Relaxed structures from a DFT study of an O vacancy near the interface of amorphous HfO2 on amorphous In3GaZn2O8

They can include metastable forms and reference structures, such as a clean host or a free molecule. Learned potentials proposed many of the starting structures, and made any amorphous part.

A reaction's end (Ga10HHf40In30O159Zn20, charge +1), relaxed in r2SCAN:
260
Lattice="11 0 0 0 11 0 0 0 26.6804" pbc="T T T"
O 4.369 5.732 0.331
In 1.736 9.248 0.282
O 5.084 10.99 0.514
Ga 0.842 4.072 0.743
O 3.489 8.253 0.73
In 9.63 1.823 0.949
O 10.516 5.384 0.911
Zn 5.073 1.858 1.079
O 0.415 7.773 1.127
O 7.007 5.282 1.423
Zn 6.912 7.377 1.429
O 7.435 9.65 1.482
O 8.861 7.331 1.583
In 9.632 9.379 1.802
O 0.579 2.605 1.909
O 0.717 10.193 1.928
In 1.874 0.944 2.018
O 1.947 5.033 1.993
In 4.867 9.496 1.97
In 3.667 6.49 2.108
Zn 7.231 0.398 2.298
In 8.886 5.253 2.332
O 3.57 2.152 2.41
Ga 0.742 6.445 2.409
O 9.247 0.397 2.482
O 6.418 2.251 2.517
Zn 5.93 4.103 2.462
O 9.138 3.188 2.757
O 5.394 7.595 2.766
O 3.139 10.398 2.959
Zn 3.027 3.783 3.307
O 2.13 7.318 3.303
O 4.599 5.006 3.473
O 5.799 10.687 3.555
O 10.519 5.895 3.668
Zn 4.276 0.865 3.811
In 1.569 9.225 3.752
O 10.286 9.074 3.902
Zn 7.758 2.412 3.962
In 10.983 3.4 3.97
O 0.701 1.284 4.243
O 7.894 5.619 4.225
In 9.969 0.119 4.519
In 5.77 6.569 4.663
In 9.247 7.363 4.673
O 1.858 3.883 4.824
O 8.025 0.672 4.948
O 7.285 8.077 4.903
In 6.651 9.93 5.342
O 3.518 1.368 5.457
O 9.786 3.651 5.64
O 7.049 3.078 5.661
O 3.86 6.887 5.739
Ga 8.079 4.639 5.835
O 1.876 9.189 5.818
In 1.552 1.307 6.205
In 2.61 5.243 6.222
O 6.305 5.47 6.344
O 4.751 9.705 6.363
O 10.713 0.078 6.518
O 9.891 7.974 6.547
Ga 3.397 8.434 6.605
Zn 5.485 3.572 6.845
Ga 4.254 0.425 6.868
In 7.632 1.433 6.954
Zn 0.315 9.201 6.97
O 7.474 10.361 7.221
O 5.569 1.564 7.413
O 8.802 5.35 7.419
O 0.996 5.559 7.444
O 3.804 4.182 7.498
In 10.543 4.01 7.667
O 2.716 0.366 7.851
O 0.847 2.321 7.925
Ga 9.124 7.093 7.923
O 9.07 2.329 8.093
Zn 6.434 6.034 8.143
O 2.961 8.091 8.414
In 10.325 0.592 8.557
O 7.527 7.576 8.744
O 6.351 4.055 8.785
O 0.518 9.756 8.869
Zn 1.394 6.699 8.971
In 7.03 9.689 9.108
O 10.384 7.032 9.271
Zn 5.411 1.311 9.417
Zn 2.108 2.041 9.371
In 4.342 4.443 9.539
In 2.634 9.938 9.461
O 4.936 10.386 9.6
O 7.276 1.189 9.735
O 9.066 10.039 9.731
In 8.008 3.338 9.776
O 10.016 4.261 9.8
O 5.317 6.397 9.753
O 3.986 2.443 9.898
O 2.665 5.636 10.178
Ga 10.508 8.795 10.26
O 10.432 1.229 10.51
O 2.287 0.519 10.735
In 3.726 7.363 10.663
O 1.301 7.919 10.73
Ga 9.766 5.924 10.774
In 6.965 7.06 11.041
O 1.641 3.011 11.182
O 7.979 5.266 11.195
O 6.603 9.092 11.159
In 8.55 0.568 11.263
O 9.136 7.671 11.318
In 10.604 3.053 11.603
O 3.484 9.166 11.582
Ga 5.11 10.133 11.578
Zn 0.748 0.383 11.846
O 8.496 2.703 11.802
In 3.55 1.942 11.945
O 4.042 4.077 12.095
In 2.047 4.844 12.066
O 10.803 9.687 12.056
O 5.414 0.897 12.237
O 10.856 5.263 12.166
O 5.211 6.82 12.46
In 1.344 8.352 12.782
Zn 8.08 4.239 12.936
O 8.059 10.69 13.045
In 9.084 8.788 13.091
O 10.79 1.498 13.15
Ga 4.964 5.157 13.219
O 2.212 6.478 13.425
O 2.584 0.989 13.562
O 5.181 9.858 13.666
O 6.404 4.2 13.792
O 1.204 3.914 13.949
O 10.639 7.565 13.901
Zn 5.786 8.024 13.948
O 7.642 7.627 13.983
Hf 6.338 0.428 14.209
Hf 0.052 5.657 14.308
Zn 3.364 10.373 14.338
O 9.289 4.609 14.46
Zn 9.761 0.676 14.67
Hf 1.161 2.038 14.669
O 2.239 8.775 14.686
O 4.263 5.308 14.969
O 5.191 1.958 15.068
O 8.054 0.434 15.398
Hf 3.071 6.974 15.366
O 0.457 10.91 15.364
Zn 8.272 6.709 15.517
O 10.415 2.36 15.691
Hf 5.775 3.936 15.746
O 4.846 7.974 15.663
O 1.337 6.004 15.931
H 9.791 6.195 16.111
O 2.449 2.387 16.203
O 5.823 10.779 16.166
O 7.452 2.811 16.346
O 3.096 10.739 16.292
Hf 9.223 3.788 16.403
O 6.917 5.478 16.355
Hf 1.353 9.765 16.66
Hf 4.318 1.24 16.828
O 7.639 7.968 17.01
Hf 5.79 8.941 17.171
Hf 7.762 0.919 17.316
O 4.619 3.435 17.325
O 2.531 7.826 17.328
O 10.797 8.276 17.393
O 0.127 4.22 17.514
O 9.468 10.714 17.664
Hf 0.814 6.543 17.848
Hf 2 3.347 17.875
O 8.691 4.748 18.121
O 9.206 2.139 18.212
O 5.914 1.295 18.296
Hf 7.085 6.047 18.324
Hf 9.027 8.825 18.33
O 5.329 7.398 18.433
O 4.496 9.902 18.522
O 7.213 10.048 18.503
O 1.271 10.714 18.46
O 3.329 1.904 18.665
O 2.228 5.169 18.776
O 0.84 2.204 19.066
Hf 10.473 0.6 19.216
O 6.013 4.802 19.299
Hf 5.217 3.015 19.432
Hf 10.065 3.725 19.396
Hf 3.654 8.156 19.409
O 10.705 5.887 19.535
O 8.354 7.208 19.48
O 1.508 7.688 19.713
O 10.023 9.487 19.984
Hf 5.899 10.722 20.028
Hf 2.494 0.683 20.087
O 6.808 2.419 20.483
O 4.499 1.041 20.716
O 9.812 1.977 20.679
O 8.691 4.522 20.671
Hf 1.546 5.752 20.719
O 3.635 6.59 20.706
O 2.701 9.713 20.724
O 5.078 9.049 20.907
O 0.621 0.205 20.99
O 0.476 3.999 21.05
O 4.289 3.706 21.139
Hf 9.302 6.352 21.144
Hf 0.695 9.086 21.195
O 7.33 10.649 21.378
O 2.284 1.938 21.707
O 0.124 6.984 21.887
Hf 7.509 3.461 21.96
Hf 0.29 2.143 22.09
O 8.039 7.615 22.088
Hf 4.426 5.491 22.251
O 6.437 5.187 22.376
Hf 4.147 2.148 22.648
O 2.274 5.625 22.589
Hf 3.91 9.133 22.604
Hf 8.212 9.528 22.666
O 1.968 8.568 22.82
O 10.234 9.403 22.786
O 4.196 0.032 23.11
O 8.889 5.364 23.057
O 6.202 2.348 23.225
O 8.924 2.602 23.248
O 4.822 7.371 23.282
O 4.054 4.04 23.636
O 0.601 0.672 23.723
O 0.45 3.25 23.815
Hf 7.281 6.58 23.802
Hf 1.365 6.881 23.86
O 8.628 10.917 24.246
O 7.29 8.641 24.268
Hf 9.739 4.205 24.536
O 3.214 1.827 24.554
Hf 7.533 1.697 24.661
Hf 10.516 10.244 24.698
O 6.141 0.186 24.918
O 10.945 5.905 24.912
O 3.76 9.194 24.856
O 5.771 5.785 24.99
O 2.817 6.309 25.076
O 0.598 8.502 25.247
Hf 4.134 0.116 25.265
Hf 1.183 1.887 25.271
O 8.047 3.506 25.458
O 8.424 6.246 25.483
Hf 3.871 4.306 25.607
Hf 4.51 7.378 25.597
Hf 7.29 9.893 26.087
O 10.858 0.553 26.206
O 10.602 3.115 26.193
O 9.297 9.143 26.219
O 5.301 3.13 26.35
O 2.176 3.504 26.282
Zn 6.768 4.669 26.3
Hf 10.038 7.107 26.36
O 2.398 0.303 26.517
O 7.941 0.961 26.628
O 6.061 8.281 26.566

A reaction's end (Ga10HHf40In30O159Zn20, charge +1), relaxed in r2SCAN:
260
Lattice="11 0 0 0 11 0 0 0 26.6804" pbc="T T T"
O 4.375 5.692 0.32
In 1.76 9.239 0.312
O 5.112 10.949 0.486
Ga 0.834 4.068 0.742
O 3.515 8.221 0.709
O 10.477 5.342 0.845
In 9.621 1.812 0.954
Zn 5.076 1.826 1.078
O 0.459 7.711 1.104
O 7 5.256 1.401
Zn 6.919 7.354 1.431
O 8.872 7.315 1.524
O 7.443 9.645 1.471
In 9.636 9.358 1.811
O 0.547 2.598 1.873
O 0.718 10.157 1.917
O 1.937 5.013 2.001
In 4.862 9.476 1.979
In 1.817 0.94 2.133
In 3.681 6.45 2.107
In 8.884 5.247 2.307
Zn 7.258 0.351 2.393
O 3.549 2.141 2.372
Ga 0.772 6.442 2.436
O 9.263 0.375 2.469
O 6.39 2.205 2.522
Zn 5.949 4.077 2.487
O 9.112 3.177 2.715
O 5.407 7.569 2.739
O 3.142 10.382 2.948
Zn 3.029 3.747 3.341
O 2.164 7.306 3.313
O 4.591 4.977 3.472
O 10.527 5.851 3.647
O 5.795 10.637 3.56
Zn 4.322 0.88 3.759
In 1.586 9.209 3.791
Zn 7.767 2.413 3.942
In 10.951 3.42 3.944
O 10.297 9.034 3.89
O 0.711 1.282 4.182
O 7.883 5.604 4.194
In 9.988 0.09 4.519
In 5.769 6.558 4.651
In 9.255 7.342 4.694
O 8.027 0.653 4.903
O 1.839 3.801 4.866
O 7.287 8.046 4.915
O 3.544 1.4 5.389
In 6.656 9.897 5.354
O 7.027 3.076 5.622
O 9.763 3.669 5.625
Ga 8.056 4.642 5.819
O 3.883 6.872 5.753
O 1.898 9.144 5.85
In 1.572 1.477 6.146
In 2.587 5.256 6.194
O 6.291 5.452 6.333
O 4.759 9.705 6.403
O 10.778 0.116 6.493
O 9.882 8.007 6.562
Ga 3.423 8.413 6.621
Ga 4.246 0.447 6.795
Zn 5.453 3.571 6.79
In 7.62 1.43 6.889
Zn 0.324 9.222 6.96
O 7.503 10.365 7.212
O 5.561 1.567 7.393
O 8.776 5.373 7.414
O 0.974 5.595 7.423
O 3.753 4.135 7.459
In 10.527 4.046 7.635
O 2.723 0.482 7.809
O 0.83 2.376 7.928
Ga 9.089 7.125 7.918
O 9.055 2.333 8.044
Zn 6.424 6.054 8.12
In 10.334 0.61 8.504
O 2.959 8.113 8.451
O 6.319 4.072 8.745
O 7.489 7.603 8.751
O 0.524 9.766 8.883
Zn 1.335 6.682 8.972
In 6.999 9.722 9.087
Zn 2.131 2.114 9.335
O 10.332 7.037 9.29
Zn 5.366 1.339 9.366
In 2.635 10.038 9.357
In 4.321 4.487 9.459
O 4.872 10.409 9.63
O 7.232 1.165 9.707
In 7.992 3.308 9.656
O 5.274 6.441 9.729
O 9.054 10.011 9.722
O 9.977 4.275 9.802
O 3.995 2.503 9.938
O 2.649 5.625 10.177
Ga 10.498 8.788 10.249
O 10.379 1.238 10.464
In 3.645 7.442 10.546
O 2.3 0.558 10.712
Ga 9.694 5.924 10.778
O 1.26 7.839 10.759
In 6.905 7.124 11.003
O 7.873 5.282 11.108
In 8.51 0.519 11.206
O 1.616 3.045 11.181
O 6.584 9.172 11.195
O 9.079 7.654 11.35
In 10.569 3.056 11.542
Ga 5.049 10.173 11.573
Zn 0.724 0.385 11.74
O 3.434 9.167 11.685
O 8.451 2.674 11.757
In 3.522 1.968 11.953
O 10.797 9.693 12.031
In 2.033 4.871 12.053
O 3.997 4.067 12.242
O 10.745 5.243 12.222
O 5.41 0.93 12.282
O 5.163 6.829 12.471
Zn 7.611 4.095 12.605
In 1.392 8.42 12.761
O 10.841 1.511 13.066
In 9.087 8.801 13.093
O 8.128 10.771 13.092
Ga 4.87 5.226 13.302
O 2.165 6.502 13.503
O 2.559 1.036 13.584
O 5.135 9.911 13.716
O 6.394 4.357 13.929
O 10.667 7.658 13.936
Zn 5.694 8.08 13.877
O 1.21 3.974 13.995
O 7.56 7.76 13.983
Hf 6.318 0.447 14.212
Hf 0.111 5.748 14.244
Zn 3.311 10.41 14.309
Zn 9.663 0.72 14.462
Hf 1.113 2.077 14.648
O 2.181 8.811 14.755
O 5.154 1.955 15.121
O 4.162 5.308 15.062
O 9.388 5.274 15.155
O 0.396 0.058 15.4
O 8.035 0.487 15.422
O 10.204 2.486 15.375
Zn 7.95 6.627 15.408
Hf 3.028 7.019 15.433
O 4.83 7.948 15.661
Hf 5.625 3.932 15.834
O 1.218 6.047 16.062
O 2.407 2.314 16.221
O 5.843 10.758 16.198
O 3.096 10.703 16.293
O 7.295 2.804 16.447
Hf 9.08 3.687 16.444
O 6.768 5.452 16.465
Hf 1.292 9.864 16.62
H 0.481 4.717 16.753
Hf 4.326 1.135 16.866
O 7.677 7.907 17.004
Hf 5.818 8.895 17.159
Hf 7.752 0.878 17.33
O 0.217 3.974 17.344
O 4.46 3.449 17.417
O 2.608 7.869 17.383
O 10.794 8.321 17.355
O 9.477 10.737 17.702
Hf 2.22 3.284 17.919
O 8.858 4.884 18.045
Hf 0.941 6.782 17.991
O 9.251 2.195 18.134
O 5.93 1.264 18.335
Hf 7.134 6.044 18.379
Hf 9.022 8.832 18.351
O 5.399 7.4 18.481
O 4.548 9.894 18.51
O 7.232 10.011 18.489
O 1.282 10.739 18.464
O 3.383 1.775 18.689
O 2.195 5.154 18.762
O 0.909 2.237 19.089
Hf 10.521 0.618 19.22
O 6.079 4.742 19.282
Hf 10.14 3.748 19.394
Hf 5.274 2.973 19.502
O 10.779 5.9 19.505
O 8.4 7.232 19.514
Hf 3.743 8.181 19.479
O 1.585 7.725 19.764
O 10.084 9.472 19.966
Hf 5.924 10.717 20.038
Hf 2.509 0.683 20.165
O 6.879 2.404 20.498
O 9.842 2.015 20.635
O 8.703 4.526 20.576
Hf 1.593 5.726 20.746
O 3.681 6.547 20.687
O 4.542 1.037 20.756
O 2.731 9.736 20.762
O 5.101 9.044 20.923
O 0.616 0.214 21.012
O 4.298 3.695 21.133
O 0.472 4.022 21.067
Hf 9.35 6.331 21.165
Hf 0.709 9.104 21.25
O 7.387 10.612 21.338
O 2.292 1.948 21.747
O 0.171 6.975 21.869
Hf 7.591 3.472 21.978
Hf 0.277 2.142 22.14
O 8.102 7.588 22.101
Hf 4.465 5.495 22.277
O 6.47 5.177 22.353
O 2.312 5.619 22.597
Hf 4.179 2.152 22.683
Hf 3.932 9.132 22.66
Hf 8.241 9.51 22.672
O 2 8.564 22.836
O 10.267 9.38 22.788
O 8.911 5.288 22.993
O 4.193 0.04 23.121
O 6.25 2.351 23.187
O 9.012 2.569 23.218
O 4.852 7.354 23.262
O 4.093 4.036 23.634
O 0.604 0.673 23.726
O 0.504 3.261 23.816
Hf 7.304 6.562 23.807
Hf 1.397 6.875 23.888
O 7.292 8.629 24.243
O 8.662 10.903 24.21
Hf 7.567 1.666 24.643
O 3.255 1.849 24.575
Hf 9.777 4.197 24.553
Hf 10.533 10.226 24.729
O 3.821 9.173 24.842
O 6.163 0.178 24.885
O 10.972 5.893 24.888
O 5.797 5.768 24.98
O 2.845 6.289 25.067
O 0.624 8.486 25.247
Hf 4.148 0.11 25.28
Hf 1.204 1.857 25.299
O 8.036 3.508 25.381
O 8.476 6.211 25.417
Hf 3.873 4.265 25.613
Hf 4.539 7.35 25.619
Hf 7.291 9.89 26.096
O 10.867 0.523 26.213
O 10.596 3.069 26.155
O 9.299 9.126 26.19
O 5.309 3.09 26.33
O 2.162 3.505 26.275
Zn 6.759 4.612 26.299
Hf 10.059 7.097 26.359
O 2.402 0.272 26.461
O 6.104 8.243 26.538
O 7.965 0.954 26.578

A reaction's end (Ga10HHf40In30O159Zn20, charge +1), relaxed in HSE06:
260
Lattice="11 0 0 0 11 0 0 0 26.6804" pbc="T T T"
O 4.366 5.78 0.329
In 1.729 9.243 0.279
O 5.064 0.015 0.528
O 3.492 8.287 0.721
Ga 0.835 4.071 0.75
O 10.514 5.39 0.915
In 9.646 1.818 0.951
Zn 5.077 1.874 1.105
O 0.42 7.778 1.114
O 7.041 5.303 1.421
Zn 6.912 7.393 1.426
O 7.447 9.674 1.471
O 8.867 7.356 1.566
In 9.628 9.397 1.798
In 1.904 0.937 1.947
O 0.604 2.585 1.907
O 0.713 10.203 1.915
O 1.948 5.059 1.965
In 4.855 9.519 1.97
In 3.671 6.523 2.103
Zn 7.226 0.402 2.321
In 8.904 5.271 2.347
O 3.566 2.148 2.43
Zn 5.945 4.128 2.438
Ga 0.744 6.457 2.401
O 9.247 0.411 2.483
O 6.45 2.277 2.513
O 9.178 3.211 2.77
O 5.388 7.625 2.762
O 3.118 10.404 2.943
Zn 3.029 3.815 3.27
O 2.131 7.351 3.268
O 4.611 5.035 3.442
O 5.774 10.698 3.563
O 10.504 5.969 3.655
In 1.55 9.239 3.73
Zn 4.224 0.852 3.841
O 10.269 9.1 3.896
Zn 7.777 2.433 3.964
In 0 3.366 3.995
O 7.904 5.636 4.232
O 0.659 1.296 4.309
In 9.949 0.122 4.525
In 5.762 6.58 4.66
In 9.233 7.39 4.667
O 1.854 3.969 4.766
O 8.013 0.67 4.944
O 7.272 8.093 4.888
In 6.628 9.933 5.339
O 3.468 1.324 5.497
O 9.804 3.683 5.643
O 7.072 3.089 5.67
O 3.837 6.891 5.72
Ga 8.093 4.653 5.837
O 1.854 9.219 5.79
In 2.597 5.246 6.218
In 1.523 1.189 6.25
O 6.313 5.489 6.33
O 4.734 9.702 6.352
O 10.667 0.038 6.536
O 9.89 7.928 6.547
Ga 3.369 8.442 6.58
Zn 5.502 3.586 6.847
Ga 4.248 0.409 6.9
In 7.622 1.431 6.944
Zn 0.298 9.176 6.971
O 7.436 10.37 7.216
O 5.563 1.568 7.399
O 8.798 5.321 7.441
O 3.821 4.22 7.482
O 1.011 5.511 7.476
In 10.549 3.977 7.667
O 2.719 0.313 7.892
O 0.838 2.274 7.926
Ga 9.143 7.054 7.933
O 9.067 2.303 8.079
Zn 6.43 6.027 8.14
O 2.912 8.091 8.369
In 10.296 0.572 8.569
O 7.54 7.558 8.739
O 6.347 4.062 8.797
O 0.486 9.745 8.876
Zn 1.423 6.696 8.977
In 7.031 9.656 9.093
O 10.4 7.017 9.284
Zn 5.419 1.321 9.409
Zn 2.108 1.992 9.374
In 4.327 4.444 9.513
In 2.607 9.874 9.495
O 4.998 10.392 9.581
O 9.038 10.043 9.736
O 7.281 1.252 9.758
In 8.011 3.34 9.769
O 10.007 4.241 9.796
O 5.303 6.393 9.757
O 3.982 2.453 9.898
O 2.677 5.633 10.219
Ga 10.494 8.789 10.264
O 10.417 1.208 10.516
O 2.292 0.485 10.741
O 1.319 7.957 10.74
Ga 9.771 5.905 10.776
In 3.752 7.309 10.775
In 6.966 7.038 11.013
O 1.631 2.988 11.181
O 7.985 5.267 11.196
O 6.609 9.053 11.15
In 8.53 0.581 11.261
O 9.14 7.659 11.307
O 3.533 9.16 11.533
Ga 5.141 10.13 11.545
In 10.604 3.032 11.591
Zn 0.738 0.37 11.844
O 8.514 2.712 11.803
In 3.551 1.921 11.933
O 4.02 4.044 12.133
In 2.041 4.803 12.084
O 10.785 9.671 12.064
O 5.411 0.883 12.228
O 10.858 5.241 12.163
O 5.213 6.784 12.469
In 1.288 8.316 12.797
Zn 8.077 4.229 12.943
O 8.046 10.682 13.024
In 9.059 8.778 13.067
O 10.805 1.497 13.155
Ga 4.951 5.126 13.238
O 2.218 6.468 13.408
O 2.599 0.993 13.558
O 5.186 9.857 13.665
O 6.401 4.189 13.801
O 10.608 7.538 13.891
Zn 5.785 8.022 13.941
O 1.207 3.91 13.956
O 7.643 7.648 14.002
Hf 6.341 0.419 14.203
Hf 0.046 5.636 14.309
Zn 3.362 10.362 14.329
O 9.286 4.605 14.476
Zn 9.777 0.688 14.689
Hf 1.176 2.025 14.668
O 2.227 8.767 14.66
O 4.268 5.306 14.983
O 5.204 1.948 15.077
O 8.057 0.441 15.384
Hf 3.065 6.974 15.359
O 0.478 10.919 15.375
Zn 8.269 6.71 15.522
O 10.434 2.368 15.69
O 4.838 7.972 15.659
Hf 5.785 3.928 15.756
O 1.336 6.002 15.923
H 9.813 6.184 16.124
O 2.456 2.38 16.21
O 5.842 10.78 16.176
O 3.111 10.729 16.288
O 7.456 2.805 16.357
Hf 9.231 3.776 16.419
O 6.925 5.469 16.365
Hf 1.369 9.765 16.668
Hf 4.323 1.24 16.831
O 7.637 7.957 17.027
Hf 5.787 8.934 17.17
Hf 7.756 0.909 17.307
O 4.633 3.414 17.326
O 2.515 7.829 17.305
O 10.795 8.279 17.398
O 0.129 4.218 17.522
O 9.454 10.714 17.672
Hf 0.814 6.545 17.84
Hf 1.997 3.343 17.875
O 8.701 4.75 18.125
O 9.216 2.138 18.203
O 5.918 1.287 18.309
Hf 7.092 6.044 18.329
Hf 9.026 8.825 18.337
O 5.331 7.397 18.434
O 4.5 9.889 18.523
O 7.207 10.038 18.501
O 1.272 10.72 18.458
O 3.333 1.91 18.67
O 2.224 5.168 18.768
O 0.847 2.203 19.07
Hf 10.476 0.604 19.212
O 6.012 4.796 19.285
Hf 5.223 3.01 19.441
Hf 10.069 3.725 19.401
Hf 3.67 8.15 19.429
O 10.714 5.89 19.537
O 8.361 7.208 19.487
O 1.524 7.686 19.71
O 10.031 9.495 19.98
Hf 5.891 10.713 20.021
Hf 2.493 0.69 20.088
O 6.808 2.431 20.497
O 4.498 1.038 20.716
O 9.824 1.979 20.672
O 8.695 4.523 20.672
Hf 1.551 5.757 20.713
O 3.635 6.574 20.708
O 2.698 9.72 20.725
O 5.063 9.04 20.906
O 0.625 0.212 20.984
O 0.479 4.004 21.045
Hf 9.311 6.349 21.143
O 4.306 3.706 21.157
Hf 0.699 9.091 21.191
O 7.32 10.626 21.368
O 2.289 1.941 21.709
O 0.134 6.99 21.881
Hf 7.503 3.48 21.97
Hf 0.296 2.151 22.084
O 8.058 7.613 22.095
Hf 4.42 5.495 22.27
O 6.434 5.206 22.384
O 2.272 5.629 22.588
Hf 3.905 9.145 22.611
Hf 4.153 2.152 22.654
Hf 8.219 9.528 22.661
O 1.969 8.573 22.816
O 10.241 9.41 22.782
O 8.886 5.36 23.05
O 4.211 0.042 23.117
O 6.206 2.357 23.234
O 8.918 2.615 23.249
O 4.812 7.385 23.28
O 0.597 0.685 23.713
O 4.056 4.041 23.653
O 0.435 3.255 23.815
Hf 7.289 6.585 23.8
Hf 1.366 6.889 23.855
O 8.633 10.914 24.235
O 7.303 8.645 24.263
Hf 9.73 4.222 24.545
O 3.212 1.821 24.557
Hf 7.549 1.7 24.654
Hf 10.524 10.253 24.69
O 3.763 9.209 24.846
O 6.149 0.199 24.936
O 10.95 5.917 24.911
O 5.774 5.81 24.993
O 2.826 6.324 25.067
O 0.607 8.516 25.243
Hf 4.14 0.123 25.27
Hf 1.179 1.906 25.255
O 8.036 3.513 25.446
O 8.441 6.235 25.467
Hf 3.857 4.346 25.619
Hf 4.517 7.403 25.596
Hf 7.312 9.904 26.081
O 10.866 0.569 26.19
O 10.595 3.123 26.201
O 9.313 9.154 26.213
O 2.166 3.517 26.274
Zn 6.768 4.681 26.3
O 5.27 3.192 26.412
Hf 10.038 7.114 26.367
O 2.395 0.294 26.514
O 7.973 0.97 26.609
O 6.068 8.307 26.558
